Relaxed surfaces of UTaO5F (P-1)

Miller indices refer to the conventional cell with roughly a = 9.9 Å, b = 6.5 Å, c = 7.6 Å, alpha = 90.0°, beta = 100.9°, gamma = 96.0°. A slab's termination, or an adsorbate's site, needn't be the most stable one. Unless it was free, the lattice is the bulk crystal's, which may come from another functional.

A (100) slab (8 F, 40 O, 8 Ta and 8 U atoms), relaxed in r2SCAN:
64
Lattice="6.4905 0 0 0.001 7.6034 0 0 0 33.1009" pbc="T T F"
F 3.868 2.847 7.712
F 3.853 6.692 7.715
O 0.96 0.961 7.959
O 0.257 4.759 7.957
Ta 3.845 2.872 9.561
Ta 3.867 6.676 9.564
U 0.886 0.961 9.712
O 3.39 0.967 9.742
O 1.91 3.144 9.668
U 0.334 4.764 9.71
O 4.316 4.768 9.716
O 5.803 6.943 9.675
O 5.755 2.574 9.763
O 1.958 6.373 9.751
O 0.798 0.95 11.579
O 0.426 4.768 11.578
O 3.67 2.906 11.707
O 4.039 6.693 11.712
O 5.201 1.282 13.519
O 1.078 2.89 13.538
O 2.509 5.088 13.539
O 2.555 0.712 13.621
U 3.581 2.895 13.573
O 5.154 4.518 13.611
O 0.152 6.692 13.577
U 4.133 6.696 13.58
Ta 0.621 0.986 13.724
Ta 0.6 4.782 13.724
O 3.507 2.896 15.326
O 4.215 6.703 15.334
F 0.591 1.03 15.573
F 0.607 4.748 15.573
F 2.861 0.954 17.528
F 2.846 4.839 17.528
O 5.729 2.884 17.767
O 6.437 6.691 17.775
Ta 2.832 0.997 19.377
Ta 2.854 4.805 19.377
O 0.898 1.272 19.48
O 3.301 2.895 19.524
U 5.811 2.891 19.52
O 4.79 5.069 19.49
U 6.363 6.692 19.528
O 4.742 0.702 19.582
O 0.945 4.499 19.561
O 2.376 6.697 19.563
O 5.905 2.894 21.389
O 6.274 6.681 21.394
O 2.655 1.033 21.522
O 3.027 4.819 21.523
O 4.189 7.013 23.338
O 0.063 1.017 23.359
U 2.567 1.022 23.389
O 4.141 2.644 23.426
O 1.496 3.214 23.35
U 3.119 4.823 23.391
O 5.628 4.819 23.385
O 1.543 6.443 23.433
Ta 6.077 2.911 23.537
Ta 6.099 6.715 23.54
O 2.492 1.022 25.142
O 3.196 4.828 25.144
F 6.09 2.895 25.386
F 6.076 6.74 25.389

A (100) slab (12 F, 60 O, 12 Ta and 12 U atoms), relaxed in r2SCAN with the first 36 atoms held:
96
Lattice="6.4905 0 0 0.001 7.6034 0 0 0 42.919" pbc="T T F"
F 0.591 1.03 15.573
F 0.606 4.748 15.57
F 2.862 0.953 17.528
F 2.847 4.839 17.531
O 5.728 2.885 17.769
O 6.437 6.691 17.778
Ta 2.832 0.997 19.377
Ta 2.854 4.804 19.381
O 0.898 1.272 19.481
O 3.301 2.895 19.526
U 5.811 2.891 19.523
O 4.79 5.069 19.495
U 6.363 6.691 19.53
O 4.741 0.701 19.583
O 0.945 4.499 19.564
O 2.376 6.697 19.564
O 5.905 2.895 21.391
O 6.275 6.68 21.397
O 2.655 1.033 21.522
O 3.026 4.819 21.528
O 4.189 7.012 23.336
O 0.064 1.017 23.355
U 2.567 1.022 23.389
O 4.141 2.645 23.424
O 1.495 3.215 23.355
U 3.119 4.823 23.396
O 5.629 4.819 23.393
O 1.543 6.442 23.438
Ta 6.077 2.909 23.538
Ta 6.099 6.717 23.542
O 2.494 1.023 25.141
O 3.202 4.828 25.15
F 6.084 2.874 25.388
F 6.069 6.76 25.391
F 1.834 2.966 27.349
F 1.85 6.683 27.346
F 3.867 2.852 7.71
F 3.852 6.687 7.713
O 0.96 0.96 7.957
O 0.257 4.759 7.954
Ta 3.844 2.872 9.559
Ta 3.866 6.676 9.562
U 0.885 0.961 9.71
O 3.39 0.966 9.737
O 1.91 3.144 9.668
U 0.334 4.764 9.707
O 4.316 4.768 9.717
O 5.802 6.943 9.673
O 5.754 2.573 9.761
O 1.957 6.373 9.75
O 0.797 0.951 11.577
O 0.426 4.768 11.575
O 3.669 2.905 11.705
O 4.039 6.694 11.71
O 5.201 1.282 13.519
O 1.077 2.89 13.537
O 2.508 5.088 13.538
O 2.555 0.711 13.62
U 3.58 2.895 13.571
O 5.153 4.518 13.608
O 0.152 6.692 13.575
U 4.133 6.696 13.578
Ta 0.621 0.987 13.724
Ta 0.599 4.783 13.721
O 3.506 2.896 15.324
O 4.215 6.701 15.332
O 4.716 1.012 27.587
O 5.424 4.818 27.595
Ta 1.841 2.931 29.198
Ta 1.819 6.727 29.195
O 2.289 1.021 29.344
U 4.798 1.018 29.341
O 3.778 3.196 29.311
U 5.351 4.819 29.348
O 6.376 7.002 29.299
O 6.423 2.625 29.381
O 1.363 4.823 29.382
O 3.729 6.432 29.4
O 4.892 1.02 31.209
O 5.262 4.809 31.214
O 2.015 2.946 31.344
O 1.644 6.763 31.342
O 3.129 0.77 33.246
O 0.483 1.341 33.169
U 2.106 2.949 33.212
O 4.615 2.946 33.202
O 3.177 5.141 33.158
O 5.541 6.747 33.182
U 1.555 6.752 33.209
O 0.531 4.57 33.251
Ta 5.064 1.038 33.357
Ta 5.087 4.842 33.36
O 2.183 2.955 34.965
O 1.48 6.753 34.962
F 5.079 1.026 35.206
F 5.064 4.862 35.209
